Relaxed point defects in ZnIn2GeN4 (I-42m)

Each is one defect in a periodic cell, named by the atoms that it adds and removes. Nearby atoms may have rearranged, and its site needn't be the most stable one. Unless it was free, the lattice is the bulk crystal's, which may come from another functional.

One interstitial N atom (Ge8In16N33Zn8, charge +3), loosely relaxed in r2SCAN:
65
Lattice="-9.5482 0 0 0 -9.5482 0 -4.7741 -4.7741 9.3958" pbc="T T T"
Zn -4.709 -9.538 0.006
Zn -0.035 -9.536 0
Zn -5.804 -4.747 0.018
Ge -7.256 -2.276 0.023
N -3.859 -4.727 0.08
Ge -2.192 -2.355 0.141
N -3.286 -5.74 0.767
N -5.988 -8.245 0.994
N -3.459 -1.332 1.034
N -1.278 -8.236 1.057
N -8.25 -6.066 1.053
N -1.119 -3.499 1.12
N -8.333 -1.16 1.052
N -6.297 -3.366 1.199
In -7.125 -9.496 2.34
In -4.76 -7.093 2.286
In -4.781 -2.407 2.342
In -2.368 -9.548 2.351
In -9.527 -7.168 2.371
In -7.255 -4.807 2.488
In -2.211 -4.643 2.514
In -9.428 -2.327 2.452
N -5.879 -10.647 3.625
N -3.632 -8.369 3.582
N -5.847 -5.887 3.642
N -10.637 -10.631 3.674
N -8.399 -8.415 3.668
N -10.615 -5.914 3.711
N -3.652 -3.653 3.656
N -8.438 -3.663 3.778
Ge -4.757 -9.51 4.604
Zn -11.885 -11.918 4.695
Zn -7.112 -11.933 4.712
Ge -9.512 -9.519 4.701
Zn -11.914 -7.153 4.71
Zn -7.149 -7.163 4.708
Ge -4.74 -4.79 4.698
Ge -9.538 -4.793 4.797
N -3.656 -10.642 5.624
N -8.416 -10.65 5.746
N -5.842 -8.402 5.69
N -3.625 -5.892 5.734
N -5.865 -3.683 5.723
N -10.616 -8.424 5.764
N -8.417 -5.94 5.825
N -10.656 -3.655 5.78
In -4.643 -11.99 6.936
In -6.976 -9.666 6.91
In -12.022 -9.503 6.924
In -4.753 -7.143 7.024
In -7.146 -4.759 7.047
In -9.541 -11.901 7.057
In -9.534 -7.22 7.133
In -11.894 -4.812 7.063
N -11.024 -10.912 8.23
N -13.085 -13.14 8.347
N -5.853 -10.83 8.264
N -13.029 -8.24 8.348
N -6.058 -6.08 8.34
N -8.219 -12.974 8.37
N -10.766 -6.063 8.415
N -8.045 -8.644 8.6
Ge -6.943 -11.94 9.253
Ge -12.014 -12.02 9.379
Zn -14.229 -9.546 9.394

One interstitial N atom (Ge8In16N33Zn8, charge -1), loosely relaxed in r2SCAN:
65
Lattice="-9.5482 0 0 0 -9.5482 0 -4.7741 -4.7741 9.3958" pbc="T T T"
Zn -9.537 -9.534 0.045
Ge -2.412 -7.143 0.004
Zn -4.773 -4.774 0.016
Ge -7.146 -2.41 0.006
Ge -2.382 -2.383 0.018
N -5.967 -8.265 0.927
N -8.265 -5.969 0.927
N -1.295 -8.245 1.015
N -8.244 -1.289 1.017
N -3.51 -6.037 1.062
N -6.036 -3.507 1.063
N -1.26 -3.481 1.062
N -3.482 -1.262 1.057
In -7.072 -9.541 2.274
In -9.541 -7.077 2.273
In -2.326 -9.536 2.38
In -4.804 -7.175 2.356
In -7.174 -4.805 2.354
In -2.378 -4.764 2.359
In -4.76 -2.379 2.358
In -9.536 -2.322 2.384
N -9.002 -8.986 3.29
N -7.905 -7.914 3.36
N -10.852 -10.851 3.732
N -5.891 -10.664 3.672
N -3.665 -8.442 3.664
N -10.66 -5.896 3.671
N -5.836 -5.84 3.659
N -8.44 -3.669 3.664
N -3.668 -3.671 3.656
Zn -7.172 -11.935 4.7
Ge -4.78 -9.547 4.715
Zn -11.934 -7.171 4.702
Ge -9.548 -4.781 4.714
Ge -4.758 -4.757 4.71
Ge -9.735 -9.727 4.756
Zn -7.042 -7.04 4.815
Zn -2.484 -2.482 4.772
N -8.468 -10.7 5.77
N -3.701 -10.672 5.779
N -10.702 -8.465 5.779
N -5.855 -8.435 5.794
N -8.439 -5.859 5.797
N -3.654 -5.881 5.751
N -10.674 -3.701 5.775
N -5.883 -3.654 5.75
In -7.189 -9.545 7.032
In -9.546 -7.188 7.04
In -9.562 -11.976 7.074
In -4.803 -11.933 7.092
In -11.979 -9.563 7.082
In -4.76 -7.14 7.074
In -11.935 -4.801 7.091
In -7.14 -4.762 7.074
N -10.803 -10.807 8.338
N -13.046 -13.046 8.362
N -8.255 -13.044 8.352
N -6.083 -10.799 8.36
N -13.049 -8.262 8.358
N -8.269 -8.273 8.369
N -10.797 -6.078 8.362
N -6.038 -6.042 8.38
Ge -11.918 -11.918 9.378
Zn -4.8 -9.504 9.371
Zn -9.5 -4.794 9.37

One interstitial N atom (Ge8In16N33Zn8, charge -3), loosely relaxed in r2SCAN:
65
Lattice="-9.5482 0 0 0 -9.5482 0 -4.7741 -4.7741 9.3958" pbc="T T T"
Zn -4.766 -4.773 0.219
N -1.178 -8.368 1.033
N -6.038 -8.262 1.024
N -3.309 -6.236 0.955
N -8.259 -6.044 1.022
N -1.286 -3.509 1.024
N -6.227 -3.319 0.952
N -3.503 -1.288 1.022
N -8.36 -1.187 1.034
In -2.403 -9.553 2.338
In -7.139 -9.547 2.339
In -9.542 -7.144 2.338
In -9.548 -2.407 2.339
In -4.817 -7.033 2.373
In -7.029 -4.823 2.372
N -4.774 -4.775 2.412
In -2.514 -4.731 2.374
In -4.725 -2.518 2.373
N -5.865 -10.676 3.632
N -10.623 -10.629 3.642
N -8.468 -8.474 3.641
N -3.678 -8.427 3.629
N -10.667 -5.87 3.63
N -8.418 -3.683 3.631
N -3.4 -3.413 3.95
N -6.136 -6.149 3.95
Ge -4.771 -4.778 4.415
Ge -9.547 -9.55 4.714
Ge -4.773 -9.549 4.687
Zn -2.374 -7.173 4.667
Ge -9.545 -4.774 4.687
Zn -7.168 -2.379 4.672
Zn -11.776 -11.774 4.835
Zn -7.323 -7.322 4.836
N -3.665 -5.882 5.611
N -5.873 -3.674 5.611
N -8.434 -10.662 5.762
N -3.618 -10.547 5.787
N -5.927 -8.55 5.786
N -10.659 -8.436 5.761
N -8.548 -5.929 5.787
N -10.545 -3.621 5.786
In -4.733 -11.966 6.891
In -4.807 -7.136 6.891
In -7.129 -4.814 6.891
In -11.959 -4.74 6.891
In -9.488 -11.933 7.137
In -7.163 -9.607 7.136
In -11.928 -9.493 7.137
In -9.602 -7.167 7.137
N -8.187 -13.146 8.296
N -13.035 -13.044 8.274
N -5.949 -10.907 8.296
N -13.137 -8.193 8.3
N -6.049 -6.058 8.274
N -10.902 -5.958 8.3
N -10.8 -10.806 8.395
N -8.285 -8.293 8.393
Ge -7.036 -12.059 9.34
Ge -12.053 -7.042 9.341
Zn -4.769 -4.777 9.315
Ge -11.945 -11.949 9.372
Zn -4.773 -9.549 9.377
Ge -7.144 -7.147 9.372
Zn -9.545 -4.774 9.376

One interstitial N atom (Ge8In16N33Zn8, charge +2, atomic moments summing to 0.7 μB), loosely relaxed in r2SCAN:
65
Lattice="-9.5482 0 0 0 -9.5482 0 -4.7741 -4.7741 9.3958" pbc="T T T"
Zn -0.025 -9.543 0.003
Zn -4.789 -4.77 0.004
Ge -7.168 -2.41 -0.001
N -1.344 -8.294 1.004
N -6.013 -8.243 0.991
N -8.278 -6.026 1.021
N -3.521 -6.038 1.037
N -1.302 -3.499 1.037
N -8.302 -1.281 1.042
N -3.533 -1.279 1.04
N -6.061 -3.502 1.054
In -6.904 -9.725 2.117
In -9.762 -6.961 2.132
In -2.44 -9.55 2.347
In -2.431 -4.75 2.349
In -9.572 -2.411 2.348
In -4.779 -7.141 2.353
In -7.174 -4.77 2.359
In -4.761 -2.427 2.358
N -8.945 -8.516 3.601
N -7.791 -8.182 3.611
N -10.773 -10.747 3.654
N -5.899 -10.677 3.683
N -3.691 -8.431 3.661
N -10.698 -5.888 3.676
N -5.847 -5.832 3.655
N -8.453 -3.664 3.66
N -3.662 -3.654 3.678
Ge -4.785 -9.536 4.715
Zn -2.446 -7.158 4.708
Ge -9.557 -4.774 4.701
Ge -4.765 -4.739 4.724
Zn -7.191 -2.398 4.7
Zn -2.454 -2.435 4.729
Ge -9.824 -9.775 4.873
Zn -6.884 -6.906 4.943
N -8.433 -5.906 5.739
N -10.678 -3.682 5.745
N -5.914 -3.647 5.74
N -8.485 -10.683 5.755
N -3.694 -10.665 5.751
N -10.748 -8.454 5.772
N -5.876 -8.425 5.793
N -3.681 -5.883 5.755
In -9.572 -7.174 7.047
In -9.598 -11.979 7.087
In -4.807 -11.938 7.06
In -12.02 -9.571 7.109
In -7.197 -9.543 7.056
In -4.762 -7.133 7.102
In -11.956 -4.781 7.06
In -7.164 -4.756 7.065
N -13.076 -13.056 8.363
N -8.305 -13.064 8.35
N -10.841 -10.816 8.366
N -6.082 -10.82 8.356
N -13.078 -8.272 8.39
N -8.302 -8.274 8.356
N -10.839 -6.059 8.361
N -6.069 -6.039 8.373
Ge -11.963 -11.934 9.376
Ge -7.221 -11.927 9.368
Zn -4.825 -9.514 9.37
Ge -7.189 -7.158 9.392
Zn -9.519 -4.803 9.35

One interstitial N atom (Ge8In16N33Zn8, charge -2, atomic moments summing to 0.8 μB), relaxed in r2SCAN:
65
Lattice="-9.5482 0 0 0 -9.5482 0 -4.7741 -4.7741 9.3958" pbc="T T T"
Zn -4.771 -4.776 0.141
N -6.037 -8.263 1.022
N -1.211 -8.335 1.028
N -3.372 -6.175 0.957
N -8.261 -6.041 1.02
N -1.284 -3.511 1.022
N -6.168 -3.38 0.951
N -3.506 -1.286 1.019
N -8.328 -1.218 1.029
In -2.401 -9.553 2.33
In -7.14 -9.548 2.331
In -9.542 -7.147 2.331
In -9.547 -2.406 2.33
In -4.804 -7.07 2.375
In -7.065 -4.81 2.373
In -2.477 -4.743 2.375
In -4.736 -2.483 2.372
N -4.777 -4.771 2.605
N -5.871 -10.674 3.634
N -10.616 -10.623 3.623
N -8.473 -8.48 3.624
N -3.668 -8.432 3.633
N -10.663 -5.878 3.634
N -8.422 -3.675 3.634
N -6.14 -6.157 3.89
N -3.391 -3.408 3.891
Ge -4.771 -4.776 4.503
Ge -9.548 -9.55 4.702
Ge -4.772 -9.551 4.683
Zn -2.374 -7.174 4.671
Ge -9.544 -4.775 4.684
Zn -7.167 -2.38 4.674
Zn -11.763 -11.766 4.796
Zn -7.331 -7.333 4.796
N -3.665 -5.882 5.636
N -5.873 -3.674 5.639
N -8.434 -10.662 5.75
N -3.626 -10.581 5.769
N -5.918 -8.519 5.766
N -10.658 -8.438 5.75
N -8.514 -5.921 5.769
N -10.575 -3.628 5.766
In -4.741 -11.959 6.932
In -4.801 -7.141 6.929
In -7.136 -4.806 6.933
In -11.953 -4.746 6.928
In -9.503 -11.933 7.109
In -7.162 -9.592 7.108
In -11.93 -9.508 7.109
In -9.588 -7.165 7.108
N -8.21 -13.121 8.306
N -13.04 -13.048 8.294
N -5.974 -10.885 8.305
N -13.114 -8.214 8.306
N -6.045 -6.054 8.296
N -10.882 -5.981 8.306
N -10.809 -10.815 8.375
N -8.28 -8.286 8.374
Ge -7.075 -12.02 9.345
Ge -12.016 -7.079 9.344
Zn -4.768 -4.776 9.346
Ge -11.943 -11.946 9.374
Zn -4.772 -9.549 9.376
Ge -7.149 -7.152 9.374
Zn -9.547 -4.775 9.376

One interstitial Zn atom (Ge8In16N32Zn9, charge +2), relaxed in r2SCAN:
65
Lattice="-9.5482 0 0 0 -9.5482 0 -4.7741 -4.7741 9.3958" pbc="T T T"
Zn -9.351 -4.759 0.016
Zn -4.974 -4.78 0.006
N -6.05 -8.264 1.045
N -1.234 -8.329 1.045
N -8.273 -1.284 1.044
N -3.539 -1.221 1.043
N -8.258 -6.063 1.053
N -3.428 -6.083 1.071
N -6.067 -3.484 1.053
N -1.342 -3.47 1.069
In -9.543 -7.174 2.348
In -4.778 -2.377 2.348
In -7.161 -9.548 2.351
In -2.387 -9.55 2.366
In -4.795 -7.164 2.368
In -7.16 -4.776 2.368
In -9.527 -2.385 2.368
In -2.386 -4.777 2.621
N -10.679 -10.682 3.642
N -3.64 -8.418 3.642
N -5.883 -10.655 3.654
N -8.436 -8.444 3.655
N -10.614 -5.938 3.714
N -5.883 -5.876 3.657
N -8.437 -3.678 3.657
N -3.705 -3.616 3.711
Zn -11.931 -11.916 4.726
Ge -9.576 -9.553 4.661
Ge -4.749 -9.541 4.661
Zn -11.942 -7.182 4.726
Zn -7.171 -7.143 4.668
Ge -9.522 -4.782 4.726
Ge -4.801 -4.766 4.724
Zn -7.153 -2.407 4.668
N -8.482 -10.708 5.673
N -3.667 -10.645 5.734
N -10.658 -8.451 5.733
N -5.844 -8.389 5.674
N -8.419 -5.908 5.748
N -3.664 -5.878 5.732
N -10.66 -3.67 5.73
N -5.903 -3.641 5.746
In -7.162 -9.551 6.768
In -9.553 -11.946 7.037
In -4.755 -11.935 7.025
In -11.935 -9.549 7.023
In -9.569 -7.162 7.024
In -4.769 -7.151 7.036
In -11.935 -4.775 7.036
In -7.16 -4.775 7.018
N -8.316 -13.108 8.34
N -13.046 -13.041 8.343
N -6.125 -10.858 8.315
N -10.837 -10.839 8.336
N -13.033 -8.261 8.335
N -8.197 -8.241 8.314
N -10.823 -6.057 8.343
N -6.004 -5.994 8.341
Ge -7.163 -12.115 9.388
Ge -11.937 -11.95 9.391
Zn -7.163 -9.55 9.392
Ge -11.937 -7.144 9.389
Ge -7.159 -6.983 9.389
Zn -14.266 -4.775 9.392
Zn -9.604 -4.774 9.393

One interstitial Ge atom (Ge9In16N32Zn8, charge +4), loosely relaxed in r2SCAN:
65
Lattice="-9.5482 0 0 0 -9.5482 0 -4.7741 -4.7741 9.3958" pbc="T T T"
Zn -5.12 -4.785 0.012
Zn -9.208 -4.748 0.023
N -6.032 -8.257 1.043
N -1.228 -8.334 1.046
N -3.354 -6.001 1.026
N -1.415 -3.555 1.023
N -8.29 -1.29 1.043
N -3.546 -1.22 1.044
N -8.244 -6.079 1.067
N -6.082 -3.467 1.069
In -7.16 -9.549 2.346
In -2.388 -9.551 2.371
In -9.539 -7.179 2.356
In -4.808 -7.151 2.379
In -7.16 -4.776 2.389
In -9.509 -2.397 2.383
In -4.784 -2.372 2.357
In -2.385 -4.775 2.767
N -10.692 -10.704 3.623
N -3.628 -8.396 3.622
N -5.885 -10.646 3.655
N -8.434 -8.453 3.654
N -10.596 -5.967 3.74
N -5.874 -5.86 3.663
N -8.445 -3.696 3.663
N -3.724 -3.587 3.737
Ge -9.586 -9.566 4.637
Ge -4.739 -9.527 4.639
Zn -7.172 -7.133 4.649
Zn -11.93 -11.903 4.745
Zn -11.945 -7.193 4.744
Ge -4.809 -4.753 4.748
Zn -7.152 -2.418 4.651
Ge -9.515 -4.796 4.75
N -8.503 -10.736 5.646
N -5.823 -8.359 5.645
N -3.676 -10.629 5.731
N -10.65 -8.466 5.728
N -3.661 -5.869 5.732
N -10.664 -3.679 5.731
N -8.408 -5.931 5.767
N -5.914 -3.619 5.765
In -7.161 -9.549 6.618
In -9.56 -11.953 7.028
In -4.741 -11.922 7.015
In -11.935 -9.548 7.005
In -9.583 -7.176 7.016
In -4.761 -7.145 7.026
In -11.936 -4.775 7.042
In -7.16 -4.775 7.011
N -8.324 -13.114 8.337
N -13.063 -13.035 8.347
N -10.852 -10.855 8.321
N -6.209 -10.779 8.35
N -13.017 -8.242 8.32
N -10.805 -6.063 8.347
N -5.995 -5.987 8.338
N -8.112 -8.319 8.352
Ge -7.165 -12.181 9.387
Ge -11.937 -11.964 9.391
Ge -7.162 -9.552 9.388
Ge -11.936 -7.13 9.39
Ge -7.156 -6.92 9.387
Zn -14.261 -4.774 9.392
Zn -9.61 -4.775 9.393

One interstitial Ge atom (Ge9In16N32Zn8, charge +2), loosely relaxed in r2SCAN:
65
Lattice="-9.5482 0 0 0 -9.5482 0 -4.7741 -4.7741 9.3958" pbc="T T T"
Ge -2.249 -2.368 0.013
Zn -6.795 -4.661 0.105
Ge -7.259 -2.136 0.054
Ge -4.309 -4.704 0.185
N -5.944 -8.298 1.029
N -3.296 -6.087 1.015
N -8.121 -6.027 1.035
N -3.435 -1.323 1.023
N -8.387 -1.057 1.031
N -1.208 -8.27 1.051
N -1.165 -3.492 1.058
N -6.538 -3.199 1.408
In -2.322 -9.576 2.34
In -9.483 -7.163 2.345
In -4.695 -7.152 2.326
In -4.765 -2.433 2.318
In -7.099 -9.535 2.362
In -2.253 -4.735 2.416
In -9.425 -2.362 2.373
In -7.2 -4.811 2.699
N -5.826 -10.658 3.633
N -3.58 -8.423 3.619
N -3.606 -3.666 3.645
N -10.594 -10.656 3.662
N -8.356 -8.408 3.653
N -10.584 -5.902 3.669
N -5.779 -5.941 3.702
N -8.472 -3.625 3.807
Ge -4.717 -9.536 4.629
Zn -7.086 -11.912 4.702
Ge -9.471 -9.533 4.67
Zn -11.869 -7.16 4.673
Zn -7.113 -7.193 4.741
Ge -4.677 -4.787 4.712
Zn -11.865 -2.395 4.671
Ge -9.55 -4.787 4.785
N -3.629 -10.679 5.653
N -8.374 -10.647 5.724
N -10.562 -8.4 5.709
N -5.797 -8.438 5.711
N -3.571 -5.908 5.741
N -5.822 -3.678 5.711
N -8.407 -5.917 5.78
N -10.651 -3.649 5.784
In -11.901 -9.539 6.823
In -9.462 -11.934 7.013
In -4.688 -11.947 6.983
In -7.026 -9.6 6.962
In -4.706 -7.176 7.018
In -7.1 -4.784 7.011
In -9.499 -7.191 7.101
In -11.879 -4.793 7.055
N -13.021 -13.071 8.322
N -8.195 -13.047 8.333
N -10.842 -10.853 8.29
N -5.938 -10.841 8.318
N -8.098 -8.343 8.339
N -5.978 -6.06 8.312
N -12.925 -8.273 8.369
N -10.755 -6.036 8.402
Zn -4.81 -14.252 9.344
Ge -7.016 -11.99 9.335
Ge -11.886 -12.073 9.382
Zn -4.789 -9.555 9.389
Zn -9.437 -4.777 9.394

One interstitial In atom (Ge8In17N32Zn8, charge +3), loosely relaxed in r2SCAN:
65
Lattice="-9.5482 0 0 0 -9.5482 0 -4.7741 -4.7741 9.3958" pbc="T T T"
Zn -9.504 -9.535 0.019
Zn -4.647 -9.528 0.02
Ge -7.058 -7.325 0.049
Ge -2.339 -7.218 0.016
Zn -7.637 -4.751 -0.001
In -4.636 -4.758 0.02
Ge -2.338 -2.304 0.012
Zn -0.509 -4.799 0.061
N -8.209 -1.216 1.04
N -5.896 -8.315 1.079
N -1.211 -8.28 1.056
N -3.376 -6.074 1.118
N -6.103 -3.497 1.063
N -1.279 -3.419 1.113
N -3.466 -1.27 1.072
N -8.067 -6.157 1.19
In -2.323 -9.555 2.379
In -7.083 -9.53 2.38
In -9.53 -7.174 2.401
In -4.687 -7.187 2.426
In -9.445 -2.35 2.36
In -4.732 -2.358 2.399
In -2.328 -4.74 2.467
In -7.075 -4.785 2.64
N -10.578 -10.651 3.662
N -5.845 -10.653 3.683
N -8.338 -8.407 3.653
N -3.564 -8.443 3.703
N -10.58 -5.858 3.685
N -5.752 -5.918 3.744
N -8.39 -3.599 3.713
N -3.625 -3.635 3.683
Zn -11.863 -11.925 4.681
Ge -9.449 -9.531 4.661
Ge -4.72 -9.542 4.696
Zn -7.095 -7.162 4.724
Zn -11.87 -7.117 4.703
Ge -9.491 -4.736 4.731
Zn -7.088 -11.906 4.752
Ge -4.685 -4.752 4.762
N -3.622 -10.683 5.715
N -8.397 -10.647 5.75
N -10.518 -8.363 5.67
N -5.809 -8.423 5.742
N -8.342 -5.841 5.724
N -10.621 -3.629 5.743
N -3.575 -5.878 5.768
N -5.812 -3.635 5.766
In -11.838 -9.499 6.767
In -9.505 -11.927 7.028
In -7.094 -9.545 6.97
In -9.461 -7.097 7.002
In -4.749 -7.12 7.035
In -11.86 -4.76 7.039
In -4.672 -11.94 7.065
In -7.097 -4.736 7.051
N -12.801 -8.112 8.209
N -6.054 -10.877 8.314
N -8.156 -8.22 8.309
N -10.658 -5.957 8.349
N -12.985 -13.08 8.385
N -8.243 -13.022 8.355
N -10.881 -10.783 8.363
N -5.985 -6.013 8.373
Ge -11.819 -6.955 9.369

N in place of one Zn atom (Ge8In16N33Zn7, charge +1), loosely relaxed in r2SCAN:
64
Lattice="-9.5482 0 0 0 -9.5482 0 -4.7741 -4.7741 9.3958" pbc="T T T"
Zn -4.812 -9.551 0.013
Zn -9.546 -4.734 0.014
Ge -7.129 -2.418 0.013
N -0.304 -9.237 0.244
N -0.936 -8.601 0.976
N -6.044 -8.249 1.031
N -8.276 -6.026 1.027
N -6.002 -3.547 1.039
N -1.299 -3.504 1.032
N -3.522 -1.272 1.027
N -3.481 -6.064 1.086
N -8.137 -1.408 1.152
In -7.145 -9.557 2.32
In -9.539 -2.4 2.316
In -4.798 -7.171 2.361
In -7.142 -4.741 2.363
In -2.376 -4.747 2.365
In -4.806 -2.408 2.362
In -2.497 -9.737 2.491
In -9.361 -7.051 2.493
N -3.641 -8.419 3.642
N -10.678 -5.906 3.644
N -10.633 -10.701 3.673
N -5.869 -10.648 3.662
N -8.394 -8.463 3.675
N -5.88 -5.884 3.658
N -8.45 -3.676 3.662
N -3.663 -3.666 3.661
Ge -9.547 -9.55 4.701
Ge -4.768 -9.543 4.702
Zn -11.939 -7.159 4.719
Zn -7.116 -7.142 4.734
Ge -9.553 -4.778 4.702
Ge -4.767 -4.781 4.711
Zn -11.953 -2.427 4.736
Zn -7.162 -2.385 4.68
N -8.43 -10.668 5.725
N -3.646 -10.646 5.721
N -10.66 -8.435 5.722
N -5.841 -8.405 5.73
N -8.447 -5.899 5.72
N -3.656 -5.894 5.749
N -10.694 -3.708 5.732
N -5.893 -3.655 5.724
In -9.616 -11.932 6.974
In -4.766 -11.941 7.016
In -11.93 -9.546 7.043
In -7.166 -9.484 6.971
In -9.546 -7.165 7.041
In -7.154 -4.781 7.02
In -4.76 -7.129 7.106
In -11.971 -4.794 7.107
N -12.935 -12.89 8.25
N -6.208 -6.164 8.25
N -8.301 -13.047 8.326
N -6.046 -10.792 8.324
N -10.761 -10.782 8.353
N -13.03 -8.29 8.364
N -8.315 -8.338 8.352
N -10.804 -6.067 8.363
Ge -7.396 -11.696 9.15
Ge -11.898 -11.892 9.369
Zn -9.572 -9.524 9.365
Ge -7.205 -7.2 9.368

N in place of one Zn atom (Ge8In16N33Zn7, charge +3), loosely relaxed in r2SCAN:
64
Lattice="-9.5482 0 0 0 -9.5482 0 -4.7741 -4.7741 9.3958" pbc="T T T"
N -1.003 -9.531 0.022
Ge -7.143 -2.405 0.025
Ge -2.595 -2.585 0.212
N -1.113 -8.668 0.835
N -6.04 -8.254 1.019
N -8.281 -6.033 1.008
N -5.993 -3.544 1.027
N -3.476 -6.06 1.066
N -1.277 -3.514 1.057
N -8.201 -1.385 1.095
N -3.526 -1.257 1.068
In -7.178 -9.559 2.268
In -4.808 -7.17 2.343
In -7.147 -4.766 2.341
In -9.374 -7.134 2.398
In -2.37 -4.808 2.403
In -9.506 -2.389 2.353
In -4.859 -2.413 2.415
In -2.489 -9.713 2.559
N -10.637 -5.962 3.622
N -3.649 -3.668 3.644
N -10.624 -10.713 3.695
N -5.898 -10.607 3.658
N -8.398 -8.471 3.657
N -3.657 -8.389 3.662
N -5.882 -5.889 3.652
N -8.426 -3.694 3.667
Zn -7.176 -11.894 4.656
Ge -9.537 -9.547 4.702
Ge -4.779 -9.534 4.699
Zn -11.9 -7.168 4.703
Zn -7.132 -7.16 4.683
Ge -9.552 -4.801 4.672
Ge -4.765 -4.78 4.677
Zn -11.948 -2.438 4.733
N -8.43 -10.666 5.737
N -3.653 -10.634 5.712
N -10.654 -8.44 5.732
N -8.431 -5.935 5.721
N -3.631 -5.856 5.73
N -10.676 -3.733 5.716
N -5.848 -3.618 5.689
N -5.87 -8.383 5.75
In -7.263 -4.612 6.828
In -9.639 -11.924 6.963
In -4.729 -11.939 7.03
In -11.915 -9.568 7.042
In -7.149 -9.528 6.981
In -9.581 -7.153 7.039
In -4.595 -7.219 6.96
In -11.954 -4.77 7.119
N -8.302 -13.072 8.315
N -12.965 -12.935 8.283
N -6.049 -10.816 8.324
N -8.248 -8.263 8.309
N -10.754 -10.783 8.355
N -13.055 -8.296 8.371
N -10.811 -6.073 8.367
N -5.887 -5.609 8.608
Ge -7.367 -11.745 9.172
Ge -11.911 -11.916 9.353
Zn -4.775 -9.55 9.39
Zn -9.586 -9.549 9.388
Zn -9.613 -4.775 9.392

N in place of one Zn atom (Ge8In16N33Zn7, charge -1), loosely relaxed in r2SCAN:
64
Lattice="-9.5482 0 0 0 -9.5482 0 -4.7741 -4.7741 9.3958" pbc="T T T"
Zn -4.776 -9.548 0.011
Zn -9.546 -4.77 0.012
Zn -4.771 -4.79 0.017
Ge -7.104 -2.445 0.051
N -1.261 -8.258 0.71
N -6.029 -8.255 1.049
N -1.294 -3.524 1.049
N -8.29 -6.066 1.069
N -3.491 -6.057 1.095
N -5.973 -3.577 1.074
N -3.473 -1.256 1.059
N -8.102 -1.449 1.181
In -7.154 -9.563 2.316
In -9.537 -2.397 2.315
In -2.327 -9.57 2.38
In -9.524 -7.215 2.39
In -4.778 -7.176 2.381
In -7.162 -4.769 2.378
In -2.373 -4.773 2.384
In -4.772 -2.387 2.368
N -3.623 -8.442 3.646
N -10.637 -10.7 3.672
N -5.867 -10.655 3.664
N -8.391 -8.457 3.676
N -10.654 -5.921 3.653
N -5.872 -5.888 3.674
N -8.448 -3.676 3.671
N -3.656 -3.671 3.673
Ge -9.536 -9.558 4.697
Ge -4.748 -9.562 4.698
Zn -11.925 -7.169 4.717
Zn -7.129 -7.147 4.735
Ge -9.54 -4.795 4.707
Ge -4.766 -4.778 4.724
Zn -11.944 -2.415 4.731
Zn -7.158 -2.388 4.684
N -8.426 -10.668 5.734
N -3.654 -10.672 5.744
N -10.648 -8.445 5.736
N -5.829 -8.42 5.721
N -8.423 -5.885 5.748
N -10.685 -3.714 5.736
N -5.89 -3.656 5.73
N -3.648 -5.895 5.766
In -9.6 -11.937 6.996
In -11.921 -9.572 7.048
In -7.163 -9.483 6.992
In -9.525 -7.166 7.049
In -4.793 -11.962 7.081
In -4.738 -7.163 7.106
In -11.951 -4.798 7.125
In -7.116 -4.758 7.094
N -12.882 -12.868 8.244
N -6.244 -6.27 8.2
N -8.327 -13.023 8.317
N -6.071 -10.754 8.31
N -10.753 -10.778 8.372
N -8.339 -8.356 8.377
N -13.007 -8.309 8.381
N -10.791 -6.082 8.383
N -5.372 -13.709 9.278
Ge -7.29 -11.795 9.261
Ge -11.885 -11.888 9.394
Ge -7.21 -7.225 9.386

N in place of one Zn atom (Ge8In16N33Zn7, charge +2, atomic moments summing to 0.7 μB), loosely relaxed in r2SCAN:
64
Lattice="-9.5482 0 0 0 -9.5482 0 -4.7741 -4.7741 9.3958" pbc="T T T"
Ge -2.488 -2.438 0.129
N -0.923 -0.222 0.32
N -1.295 -8.554 0.729
N -6.031 -8.236 1.014
N -8.309 -6.064 1.006
N -3.404 -6.112 1.025
N -5.974 -3.585 1.029
N -1.265 -3.483 1.036
N -3.563 -1.263 1.084
N -7.962 -1.535 1.271
In -7.106 -9.478 2.347
In -9.53 -7.241 2.271
In -4.768 -7.134 2.32
In -7.181 -4.8 2.329
In -2.367 -4.795 2.353
In -9.56 -2.38 2.364
In -4.843 -2.406 2.41
In -2.485 -9.648 2.493
N -8.442 -8.439 3.626
N -10.639 -5.959 3.593
N -5.885 -5.891 3.634
N -8.426 -3.676 3.64
N -3.658 -3.684 3.635
N -10.65 -10.672 3.675
N -5.88 -10.603 3.691
N -3.663 -8.375 3.667
Ge -9.54 -4.805 4.646
Zn -7.17 -11.912 4.677
Ge -9.546 -9.531 4.693
Ge -4.769 -9.501 4.731
Zn -11.927 -7.144 4.709
Zn -7.147 -7.145 4.677
Ge -4.785 -4.778 4.68
Zn -2.41 -2.428 4.72
N -8.436 -10.645 5.722
N -3.653 -10.634 5.72
N -10.66 -8.42 5.725
N -8.412 -5.901 5.709
N -10.674 -3.718 5.673
N -5.873 -3.628 5.697
N -5.874 -8.358 5.788
N -3.68 -5.868 5.759
In -7.231 -4.654 6.942
In -4.723 -11.962 7.036
In -9.652 -11.899 6.954
In -7.143 -9.553 7.014
In -11.94 -9.535 7.029
In -9.531 -7.157 7.007
In -4.736 -7.1 7.099
In -11.926 -4.772 7.067
N -12.919 -12.952 8.265
N -8.403 -13.039 8.263
N -6.044 -10.849 8.313
N -8.208 -8.223 8.319
N -10.796 -6.082 8.335
N -10.771 -10.733 8.355
N -13.072 -8.262 8.373
N -6.119 -5.608 8.636
Ge -7.245 -11.948 9.212
Ge -11.906 -11.899 9.341
Zn -9.478 -9.587 9.375
Zn -4.788 -9.568 9.384
Ge -11.823 -7.253 9.354
Zn -9.6 -4.763 9.374
